Relaxed structures: F-43m GaP(100) on I4/mmm Sr4As2O(001)

8 cells of GaP(100) on 5 of Sr4As2O(001), with [001] along [2-10]; the film is strained by −0.4% and −0.4% in the plane and +0.4% along its normal. The learned potential PET-MAD placed the film on the substrate, for up to three pairs of terminations. DFT then relaxed up to 6 Å on each side of the interface, with the rest of the substrate held and the rest of the film rigid, and the same atoms of each slab alone.

The interface (30 As, 56 Ga, 15 O, 56 P and 60 Sr atoms), relaxed in r2SCAN+rVV10:
217
Lattice="4.8388 9.6777 0 -9.6777 4.8388 0 0 0 56" pbc="T T F"
Sr 0.001 0.007 7.343
Sr -4.838 4.846 7.343
Sr 0.001 4.846 7.343
Sr -4.838 9.684 7.343
Sr 0.001 9.684 7.343
As -2.423 2.415 7.876
As -7.262 7.254 7.876
As -2.423 7.254 7.876
As 2.415 7.254 7.876
As -2.423 12.093 7.876
O -4.839 4.838 9.947
O 0 4.838 9.947
O -4.839 9.676 9.947
O 0 9.676 9.947
O 4.839 9.676 9.947
Sr -4.842 2.42 10.076
Sr -0.003 2.42 10.076
Sr -7.26 4.838 10.073
Sr -2.421 4.838 10.073
Sr 2.418 4.838 10.073
Sr -4.842 7.259 10.076
Sr -0.003 7.259 10.076
Sr -2.421 9.677 10.073
Sr 2.418 9.677 10.073
Sr -4.841 12.098 10.076
As -2.419 2.419 12.332
As -7.258 7.258 12.332
As -2.419 7.258 12.332
As 2.419 7.258 12.332
As -2.419 12.097 12.332
Sr 0 0 12.941
Sr -4.839 4.839 12.941
Sr 0 4.839 12.941
Sr -4.839 9.678 12.941
Sr 0 9.678 12.941
Sr -2.419 2.419 15.444
Sr -7.258 7.258 15.444
Sr -2.419 7.258 15.444
Sr 2.419 7.258 15.444
Sr -2.419 12.097 15.444
As 0 0 16.053
As -4.839 4.839 16.053
As 0 4.839 16.053
As -4.839 9.678 16.053
As 0 9.678 16.053
Sr -4.839 2.419 18.268
O -2.419 2.419 18.268
Sr 0 2.419 18.268
Sr -7.258 4.839 18.268
Sr -2.419 4.839 18.268
Sr 2.419 4.839 18.268
O -7.258 7.258 18.268
Sr -4.839 7.258 18.268
O -2.419 7.258 18.268
Sr 0 7.258 18.268
O 2.419 7.258 18.268
Sr -2.419 9.678 18.268
Sr 2.419 9.678 18.268
Sr -4.839 12.097 18.268
O -2.419 12.097 18.268
As 0 0 20.483
As -4.839 4.839 20.483
As 0 4.839 20.483
As -4.839 9.678 20.483
As 0 9.678 20.483
Sr -2.419 2.419 21.093
Sr -7.258 7.258 21.093
Sr -2.419 7.258 21.093
Sr 2.419 7.258 21.093
Sr -2.419 12.097 21.093
Sr 0 0 23.595
Sr -4.839 4.839 23.595
Sr 0 4.839 23.595
Sr -4.839 9.678 23.595
Sr 0 9.678 23.595
As -2.419 2.419 24.204
As -7.258 7.258 24.204
As -2.419 7.258 24.204
As 2.419 7.258 24.204
As -2.419 12.097 24.204
O -4.811 9.685 26.038
O -4.832 14.5 26.065
Sr -0.013 7.241 26.282
Sr -2.436 9.753 26.346
Sr 0.036 2.344 26.436
Sr -7.294 4.762 26.431
Sr -2.452 4.795 26.398
O -0.014 4.774 26.436
O -4.867 4.89 26.413
Sr -4.839 7.318 26.434
Sr 2.441 9.634 26.376
O -0.013 9.667 26.42
Sr -7.2 9.751 26.355
Sr -4.853 12.088 26.477
Sr -0.029 12.103 26.475
As 2.194 7.259 28.409
As -2.393 12.087 28.54
As -2.431 2.364 28.656
As -2.35 7.101 28.701
As -7.099 7.588 28.733
Sr 0.18 4.804 29.046
Sr 0.09 9.458 29.218
Sr -5.066 5.011 29.479
Sr -3.774 9.826 30.089
Sr 4.176 8.605 30.168
Ga -3.058 2.111 30.935
Ga -6.574 8.61 30.852
Ga -1.596 6.787 30.991
P -6.562 10.855 31.788
P -0.603 4.871 31.922
P 1.93 9.669 31.932
P 0.594 1.484 31.952
P -4.186 3.772 32.037
P -5.268 7.068 31.969
P -1.775 8.787 32.073
P -2.949 11.948 32.142
Ga -8.205 4.392 32.564
Ga 1.26 5.55 33.246
Ga -1.188 0.709 33.416
Ga -2.361 4.316 33.401
Ga -7.133 6.823 33.403
Ga -3.589 7.922 33.41
Ga 0.132 9.15 33.402
Ga -4.874 11.353 33.449
Ga -1.018 12.602 33.435
P 1.85 3.75 34.746
P -6.614 4.85 34.733
P 0.686 7.295 34.732
P -5.438 13.308 34.739
P -1.757 2.502 34.796
P -2.956 6.111 34.779
P -4.184 9.659 34.861
P -0.497 10.874 34.861
Ga 0.073 3.07 36.139
Ga -8.445 4.25 36.13
Ga -4.762 5.492 36.139
Ga -1.132 6.697 36.13
Ga 2.451 7.896 36.148
Ga -3.537 1.863 36.174
Ga -6.026 9.101 36.163
Ga -2.361 10.313 36.167
P -4.179 3.665 37.513
P -0.55 4.875 37.513
P -9.018 6.084 37.513
P -5.389 7.294 37.513
P -1.76 8.504 37.513
P 1.869 9.714 37.513
P -6.599 10.923 37.513
P -2.969 12.133 37.513
Ga -1.155 0.641 38.878
Ga -5.994 3.06 38.878
Ga -2.365 4.27 38.878
Ga 1.265 5.48 38.878
Ga -7.203 6.689 38.878
Ga -3.574 7.899 38.878
Ga 0.055 9.109 38.878
Ga -4.784 11.528 38.878
P -1.76 2.455 40.242
P -6.598 4.875 40.242
P -2.969 6.085 40.242
P 0.66 7.294 40.242
P -7.808 8.504 40.242
P -4.179 9.714 40.242
P -0.55 10.923 40.242
P -5.389 13.343 40.242
Ga -3.574 1.851 41.606
Ga 0.055 3.06 41.606
Ga -8.413 4.27 41.606
Ga -4.784 5.48 41.606
Ga -1.155 6.689 41.606
Ga 2.474 7.899 41.606
Ga -5.994 9.109 41.606
Ga -2.365 10.318 41.606
P -4.179 3.665 42.971
P -0.55 4.875 42.971
P -9.018 6.084 42.971
P -5.389 7.294 42.971
P -1.76 8.504 42.971
P 1.869 9.714 42.971
P -6.599 10.923 42.971
P -2.969 12.133 42.971
Ga -1.156 0.644 44.338
Ga -5.995 3.063 44.338
Ga -2.364 4.272 44.331
Ga 1.263 5.483 44.338
Ga -7.203 6.691 44.331
Ga -3.575 7.902 44.338
Ga 0.055 9.11 44.331
Ga -4.784 11.53 44.331
P -1.765 2.462 45.69
P -6.604 4.881 45.69
P -2.97 6.08 45.688
P 0.655 7.3 45.69
P -7.809 8.5 45.688
P -4.184 9.72 45.69
P -0.551 10.919 45.688
P -5.39 13.338 45.688
Ga -3.576 1.85 47.077
Ga 0.054 3.058 47.079
Ga -8.415 4.27 47.077
Ga -4.785 5.478 47.079
Ga -1.157 6.689 47.077
Ga 2.474 7.897 47.079
Ga -5.996 9.109 47.077
Ga -2.365 10.316 47.079
P 0.41 1.162 48.529
P -4.428 3.582 48.529
P -0.309 4.955 48.528
P 2.83 6.001 48.529
P -5.147 7.375 48.528
P -2.009 8.42 48.529
P 2.111 9.794 48.528
P -2.728 12.214 48.528
Ga -2.367 4.266 48.673
Ga -7.206 6.686 48.673
Ga 0.052 9.105 48.673
Ga -4.787 11.524 48.673

The strained slab of F-43m GaP(100) alone (56 Ga and 56 P atoms), relaxed in r2SCAN+rVV10:
112
Lattice="4.8388 9.6777 0 -9.6777 4.8388 0 0 0 30.24" pbc="T T F"
Ga -3.587 1.848 6.626
Ga -8.426 4.267 6.627
Ga -1.167 6.686 6.627
Ga -6.005 9.105 6.626
P 0.566 1.49 6.824
P -4.273 3.909 6.824
P -0.479 4.625 6.824
P 2.987 6.328 6.823
P -5.317 7.044 6.824
P -1.852 8.747 6.824
P 1.939 9.465 6.823
P -2.899 11.884 6.824
Ga -1.167 0.638 8.279
Ga -6.005 3.058 8.279
Ga -2.376 4.266 8.279
Ga 1.254 5.477 8.279
Ga -7.214 6.686 8.279
Ga -3.585 7.896 8.279
Ga 0.044 9.105 8.279
Ga -4.795 11.525 8.279
P -1.771 2.452 9.663
P -6.61 4.872 9.663
P -2.98 6.081 9.662
P 0.648 7.29 9.663
P -7.819 8.501 9.662
P -4.19 9.71 9.662
P -0.561 10.92 9.662
P -5.4 13.34 9.662
Ga -3.586 1.847 11.025
Ga 0.044 3.057 11.024
Ga -8.424 4.267 11.025
Ga -4.795 5.476 11.024
Ga -1.166 6.686 11.025
Ga 2.463 7.896 11.024
Ga -6.005 9.105 11.025
Ga -2.376 10.315 11.024
P -4.189 3.662 12.389
P -0.56 4.872 12.389
P -9.028 6.082 12.389
P -5.399 7.291 12.389
P -1.77 8.501 12.389
P 1.859 9.711 12.389
P -6.609 10.92 12.389
P -2.98 12.13 12.389
Ga -1.165 0.638 13.754
Ga -6.004 3.057 13.754
Ga -2.375 4.267 13.754
Ga 1.254 5.477 13.754
Ga -7.214 6.686 13.754
Ga -3.584 7.896 13.754
Ga 0.045 9.106 13.754
Ga -4.794 11.525 13.754
P -1.77 2.452 15.118
P -6.609 4.872 15.118
P -2.98 6.082 15.118
P 0.649 7.291 15.118
P -7.819 8.501 15.118
P -4.189 9.711 15.118
P -0.56 10.92 15.118
P -5.399 13.34 15.118
Ga -3.584 1.847 16.482
Ga 0.045 3.057 16.482
Ga -8.423 4.267 16.482
Ga -4.794 5.477 16.482
Ga -1.165 6.686 16.482
Ga 2.464 7.896 16.482
Ga -6.004 9.106 16.482
Ga -2.375 10.315 16.482
P -4.189 3.662 17.847
P -0.56 4.872 17.847
P -9.028 6.082 17.847
P -5.399 7.291 17.847
P -1.77 8.501 17.847
P 1.859 9.711 17.847
P -6.609 10.92 17.847
P -2.98 12.13 17.847
Ga -1.166 0.641 19.213
Ga -6.005 3.06 19.213
Ga -2.375 4.269 19.207
Ga 1.253 5.48 19.213
Ga -7.213 6.688 19.207
Ga -3.586 7.899 19.213
Ga 0.045 9.107 19.207
Ga -4.794 11.527 19.207
P -1.775 2.458 20.566
P -6.614 4.878 20.566
P -2.981 6.077 20.564
P 0.644 7.297 20.566
P -7.819 8.497 20.564
P -4.194 9.717 20.566
P -0.561 10.916 20.564
P -5.4 13.335 20.564
Ga -3.586 1.847 21.953
Ga 0.044 3.055 21.955
Ga -8.425 4.267 21.953
Ga -4.795 5.474 21.955
Ga -1.167 6.686 21.953
Ga 2.463 7.894 21.955
Ga -6.006 9.106 21.953
Ga -2.375 10.313 21.955
P 0.4 1.159 23.405
P -4.439 3.579 23.405
P -0.319 4.952 23.404
P 2.82 5.998 23.405
P -5.158 7.372 23.404
P -2.019 8.417 23.405
P 2.101 9.791 23.404
P -2.738 12.211 23.404
Ga -2.378 4.263 23.549
Ga -7.216 6.683 23.549
Ga 0.042 9.102 23.549
Ga -4.797 11.521 23.549

The interface (30 As, 56 Ga, 15 O, 56 P and 60 Sr atoms), relaxed in r2SCAN+rVV10:
217
Lattice="4.8388 9.6777 0 -9.6777 4.8388 0 0 0 57.6" pbc="T T F"
Sr 0.001 0.007 7.145
Sr -4.838 4.846 7.145
Sr 0.001 4.846 7.145
Sr -4.838 9.684 7.145
Sr 0.001 9.684 7.145
As -2.423 2.415 7.678
As -7.262 7.254 7.678
As -2.423 7.254 7.678
As 2.415 7.254 7.678
As -2.423 12.093 7.678
O -4.839 4.838 9.749
O 0 4.838 9.749
O -4.839 9.676 9.749
O 0 9.676 9.749
O 4.839 9.676 9.749
Sr -4.842 2.42 9.878
Sr -0.003 2.42 9.878
Sr -7.26 4.838 9.875
Sr -2.421 4.838 9.875
Sr 2.418 4.838 9.875
Sr -4.842 7.259 9.878
Sr -0.003 7.259 9.878
Sr -2.421 9.677 9.875
Sr 2.418 9.677 9.875
Sr -4.841 12.098 9.878
As -2.419 2.419 12.134
As -7.258 7.258 12.134
As -2.419 7.258 12.134
As 2.419 7.258 12.134
As -2.419 12.097 12.134
Sr 0 0 12.744
Sr -4.839 4.839 12.744
Sr 0 4.839 12.744
Sr -4.839 9.678 12.744
Sr 0 9.678 12.744
Sr -2.419 2.419 15.246
Sr -7.258 7.258 15.246
Sr -2.419 7.258 15.246
Sr 2.419 7.258 15.246
Sr -2.419 12.097 15.246
As 0 0 15.855
As -4.839 4.839 15.855
As 0 4.839 15.855
As -4.839 9.678 15.855
As 0 9.678 15.855
Sr -4.839 2.419 18.07
O -2.419 2.419 18.07
Sr 0 2.419 18.07
Sr -7.258 4.839 18.07
Sr -2.419 4.839 18.07
Sr 2.419 4.839 18.07
O -7.258 7.258 18.07
Sr -4.839 7.258 18.07
O -2.419 7.258 18.07
Sr 0 7.258 18.07
O 2.419 7.258 18.07
Sr -2.419 9.678 18.07
Sr 2.419 9.678 18.07
Sr -4.839 12.097 18.07
O -2.419 12.097 18.07
As 0 0 20.285
As -4.839 4.839 20.285
As 0 4.839 20.285
As -4.839 9.678 20.285
As 0 9.678 20.285
Sr -2.419 2.419 20.895
Sr -7.258 7.258 20.895
Sr -2.419 7.258 20.895
Sr 2.419 7.258 20.895
Sr -2.419 12.097 20.895
Sr 0 0 23.397
Sr -4.839 4.839 23.397
Sr 0 4.839 23.397
Sr -4.839 9.678 23.397
Sr 0 9.678 23.397
As -2.419 2.419 24.007
As -7.258 7.258 24.007
As -2.419 7.258 24.007
As 2.419 7.258 24.007
As -2.419 12.097 24.007
O 0.001 4.815 25.892
O 0.005 0.027 26.006
Sr -4.838 2.45 26.105
Sr -2.415 9.702 26.127
Sr -7.269 4.821 26.241
O -4.814 4.845 26.178
Sr 2.378 4.882 26.207
Sr -4.78 7.229 26.154
Sr 0.002 7.249 26.188
O -4.856 9.643 26.238
Sr 2.442 9.627 26.215
O 0.012 9.702 26.211
Sr -4.821 12.102 26.158
Sr -0.002 2.429 26.344
Sr -2.364 4.861 26.306
As 2.48 7.204 28.251
As -2.37 12.136 28.308
As -2.409 7.362 28.405
As -2.428 2.362 28.52
As -7.246 7.169 28.732
Sr -4.741 9.549 28.885
Sr -0.219 9.893 28.902
Sr -4.857 4.739 29.132
Sr -4.943 14.016 29.365
Sr 0.059 5.892 29.8
P -2.255 3.726 30.483
P -7.208 5.937 30.766
P -4.559 11.493 31.026
P 1.021 8.421 31.123
Ga -9.217 5.565 32.386
Ga 2.681 9.473 32.447
Ga -3.361 3.408 32.546
Ga -5.845 6.739 32.499
Ga -0.654 8.41 32.624
Ga -3.003 11.713 32.626
Ga -1.028 4.142 32.656
Ga -5.955 10.857 32.672
P -4.531 5.153 33.656
P -0.834 6.318 33.663
P -5.732 8.76 33.705
P 0.35 2.64 33.778
P -1.993 9.964 33.768
P 1.633 11.136 33.804
P -3.255 13.664 33.825
P 2.829 7.653 33.981
Ga -2.679 5.78 35.051
Ga 0.944 6.929 35.149
Ga -7.528 8.164 35.139
Ga -3.847 9.301 35.112
Ga -1.446 2.108 35.209
Ga -6.259 4.542 35.155
Ga -0.197 10.596 35.172
Ga -4.998 12.979 35.282
P -2.06 3.971 36.496
P 1.584 5.134 36.52
P -6.875 6.359 36.516
P -3.246 7.534 36.512
P 0.367 8.756 36.527
P -4.423 11.113 36.534
P -0.825 12.405 36.524
P 4.021 9.976 36.573
Ga -3.851 3.318 37.89
Ga -0.221 4.528 37.89
Ga -8.69 5.738 37.89
Ga -5.06 6.948 37.89
Ga -1.431 8.157 37.89
Ga 2.198 9.367 37.89
Ga -6.27 10.577 37.89
Ga -2.641 11.787 37.89
P 0.383 2.714 39.255
P -4.455 5.133 39.255
P -0.826 6.343 39.255
P 2.803 7.553 39.255
P -5.665 8.762 39.255
P -2.036 9.972 39.255
P 1.593 11.182 39.255
P -3.246 13.601 39.255
Ga -1.431 2.109 40.619
Ga -6.27 4.528 40.619
Ga -2.641 5.738 40.619
Ga 0.988 6.948 40.619
Ga -7.48 8.157 40.619
Ga -3.851 9.367 40.619
Ga -0.222 10.577 40.619
Ga -5.06 12.996 40.619
P -2.036 3.923 41.983
P 1.593 5.133 41.983
P -6.875 6.343 41.983
P -3.246 7.553 41.983
P 0.383 8.762 41.983
P 4.013 9.972 41.983
P -4.455 11.182 41.983
P -0.826 12.391 41.983
Ga -3.851 3.318 43.348
Ga -0.221 4.528 43.348
Ga -8.69 5.738 43.348
Ga -5.06 6.948 43.348
Ga -1.431 8.157 43.348
Ga 2.198 9.367 43.348
Ga -6.27 10.577 43.348
Ga -2.641 11.787 43.348
P 0.38 2.712 44.692
P -4.459 5.131 44.692
P -0.829 6.342 44.716
P 2.799 7.551 44.692
P -5.668 8.762 44.716
P -2.04 9.97 44.692
P 1.591 11.181 44.716
P -3.248 13.601 44.716
Ga -1.411 2.118 46.067
Ga -6.25 4.537 46.067
Ga -2.667 5.729 46.066
Ga 1.009 6.957 46.067
Ga -7.506 8.149 46.066
Ga -3.83 9.376 46.067
Ga -0.248 10.568 46.066
Ga -5.086 12.988 46.066
P -2.039 3.923 47.45
P 1.585 5.13 47.451
P -6.878 6.343 47.45
P -3.253 7.55 47.451
P 0.38 8.762 47.45
P 4.005 9.969 47.451
P -4.459 11.182 47.45
P -0.834 12.389 47.451
Ga -3.709 2.878 48.732
Ga -0.371 4.959 48.744
Ga -8.548 5.298 48.732
Ga -5.21 7.378 48.744
Ga -1.29 7.717 48.732
Ga 2.048 9.798 48.744
Ga -6.129 10.137 48.732
Ga -2.79 12.217 48.744
P -0.852 6.338 50.432
P -5.691 8.758 50.432
P 1.567 11.177 50.432
P -3.272 13.597 50.432

The strained slab of F-43m GaP(100) alone (56 Ga and 56 P atoms), relaxed in r2SCAN+rVV10:
112
Lattice="4.8388 9.6777 0 -9.6777 4.8388 0 0 0 33.6" pbc="T T F"
P -1.999 3.91 6.979
P -6.837 6.329 6.979
P 0.422 8.748 6.979
P -4.417 11.169 6.979
Ga -3.367 3.475 8.671
Ga -0.644 4.383 8.672
Ga -8.206 5.895 8.67
Ga -5.483 6.802 8.672
Ga -0.947 8.314 8.671
Ga 1.776 9.221 8.672
Ga -5.785 10.734 8.67
Ga -3.063 11.641 8.672
P 0.416 2.72 9.966
P -4.423 5.14 9.965
P -0.797 6.348 9.965
P 2.836 7.558 9.965
P -5.636 8.768 9.965
P -2.003 9.978 9.965
P 1.622 11.187 9.965
P -3.217 13.606 9.965
Ga -1.394 2.096 11.347
Ga -6.233 4.516 11.347
Ga 1.025 6.935 11.347
Ga -3.813 9.354 11.347
Ga -2.615 5.758 11.351
Ga -7.453 8.178 11.351
Ga -0.195 10.597 11.351
Ga -5.034 13.017 11.351
P -2.002 3.927 12.706
P 1.626 5.138 12.72
P -6.841 6.346 12.706
P -3.213 7.558 12.72
P 0.417 8.766 12.706
P 4.046 9.977 12.72
P -4.422 11.185 12.706
P -0.793 12.397 12.72
Ga -3.817 3.323 14.075
Ga -0.188 4.533 14.075
Ga -8.656 5.742 14.075
Ga -5.027 6.952 14.075
Ga -1.398 8.162 14.075
Ga 2.231 9.372 14.075
Ga -6.237 10.581 14.075
Ga -2.607 11.791 14.075
P 0.417 2.718 15.44
P -4.422 5.138 15.44
P -0.793 6.347 15.44
P 2.836 7.557 15.44
P -5.632 8.767 15.44
P -2.003 9.976 15.44
P 1.627 11.186 15.44
P -3.212 13.605 15.44
Ga -1.398 2.113 16.804
Ga -6.237 4.533 16.804
Ga -2.607 5.742 16.804
Ga 1.022 6.952 16.804
Ga -7.446 8.162 16.804
Ga -3.817 9.372 16.804
Ga -0.188 10.581 16.804
Ga -5.027 13.001 16.804
P -2.003 3.928 18.169
P 1.627 5.138 18.169
P -6.841 6.347 18.169
P -3.212 7.557 18.169
P 0.417 8.767 18.169
P 4.046 9.976 18.169
P -4.422 11.186 18.169
P -0.793 12.396 18.169
Ga -3.817 3.323 19.533
Ga -0.188 4.533 19.533
Ga -8.656 5.742 19.533
Ga -5.027 6.952 19.533
Ga -1.398 8.162 19.533
Ga 2.231 9.372 19.533
Ga -6.237 10.581 19.533
Ga -2.607 11.791 19.533
P 0.413 2.717 20.878
P -4.426 5.136 20.878
P -0.795 6.347 20.901
P 2.833 7.555 20.878
P -5.634 8.766 20.901
P -2.006 9.975 20.878
P 1.624 11.186 20.901
P -3.215 13.605 20.901
Ga -1.377 2.123 22.252
Ga -6.216 4.542 22.252
Ga -2.634 5.734 22.252
Ga 1.042 6.961 22.252
Ga -7.472 8.153 22.252
Ga -3.797 9.381 22.252
Ga -0.214 10.573 22.252
Ga -5.053 12.992 22.252
P -2.006 3.928 23.635
P 1.619 5.135 23.636
P -6.844 6.347 23.635
P -3.22 7.554 23.636
P 0.414 8.767 23.635
P 4.038 9.974 23.636
P -4.425 11.186 23.635
P -0.8 12.393 23.636
Ga -3.676 2.883 24.918
Ga -0.337 4.964 24.929
Ga -8.515 5.302 24.918
Ga -5.176 7.383 24.929
Ga -1.257 7.722 24.918
Ga 2.082 9.802 24.929
Ga -6.095 10.141 24.918
Ga -2.757 12.222 24.929
P -0.819 6.343 26.617
P -5.657 8.762 26.617
P 1.601 11.182 26.617
P -3.238 13.601 26.617
